Relaxed structures: ZrS3 on ZrS2

In the stack, the two sheets are strained by up to about 3% to share a cell.

The stack (S56Zr22), relaxed in r2SCAN+rVV10:
78
Lattice="6.3397 0 0 -0.0229 18.1111 0 0 0 26.1648" pbc="T T F"
S 4.232 0.001 6.992
S 1.061 1.81 6.988
S 4.23 3.622 6.986
S 1.056 5.431 6.984
S 4.224 7.243 6.978
S 1.051 9.057 6.98
S 4.216 10.87 6.978
S 1.045 12.683 6.983
S 4.211 14.492 6.986
S 1.041 16.302 6.989
Zr 3.169 1.812 8.448
Zr -0.003 3.621 8.446
Zr 3.164 5.434 8.441
Zr -0.009 7.245 8.435
Zr 3.158 9.053 8.436
Zr 6.322 10.864 8.436
Zr 3.153 12.677 8.441
Zr -0.018 14.485 8.446
Zr 3.147 16.297 8.45
Zr 0 -0.001 8.451
S 2.105 0.001 9.913
S 5.277 1.814 9.913
S 2.107 3.627 9.905
S 5.275 5.437 9.897
S 2.102 7.246 9.893
S 5.262 9.056 9.892
S 2.092 10.863 9.891
S 5.26 12.676 9.898
S 2.088 14.484 9.908
S 5.256 16.296 9.912
S 3.322 1.425 13.255
S 1.63 2.603 13.276
S 5.431 4.435 13.27
S 3.749 5.629 13.262
S 1.195 7.455 13.275
S 5.855 8.649 13.288
S 3.311 10.48 13.257
S 1.626 11.67 13.276
S 5.43 13.501 13.283
S 3.741 14.685 13.262
S 1.186 16.512 13.252
S 5.847 17.71 13.269
Zr 1.43 0.501 14.827
Zr 3.534 3.522 14.827
Zr 5.644 6.539 14.833
Zr 1.419 9.561 14.832
Zr 3.526 12.581 14.829
Zr 5.634 15.601 14.829
S 5.651 2.012 15.725
S 1.421 5.031 15.725
S 3.53 8.05 15.725
S 5.64 11.069 15.726
S 1.41 14.088 15.725
S 3.519 17.105 15.724
S 2.483 2.011 16.686
S 4.59 5.029 16.687
S 0.361 8.048 16.688
S 2.472 11.067 16.687
S 4.579 14.087 16.687
S 0.351 17.104 16.686
Zr 4.598 0.502 17.581
Zr 0.367 3.52 17.581
Zr 2.477 6.539 17.582
Zr 4.587 9.557 17.582
Zr 0.356 12.576 17.581
Zr 2.466 15.594 17.582
S 0.161 1.417 19.138
S 4.811 2.601 19.144
S 2.27 4.436 19.138
S 0.581 5.62 19.144
S 4.38 7.454 19.138
S 2.69 8.638 19.145
S 0.15 10.473 19.138
S 4.8 11.657 19.144
S 2.259 13.491 19.139
S 0.569 14.675 19.144
S 4.368 16.51 19.138
S 2.679 17.694 19.144
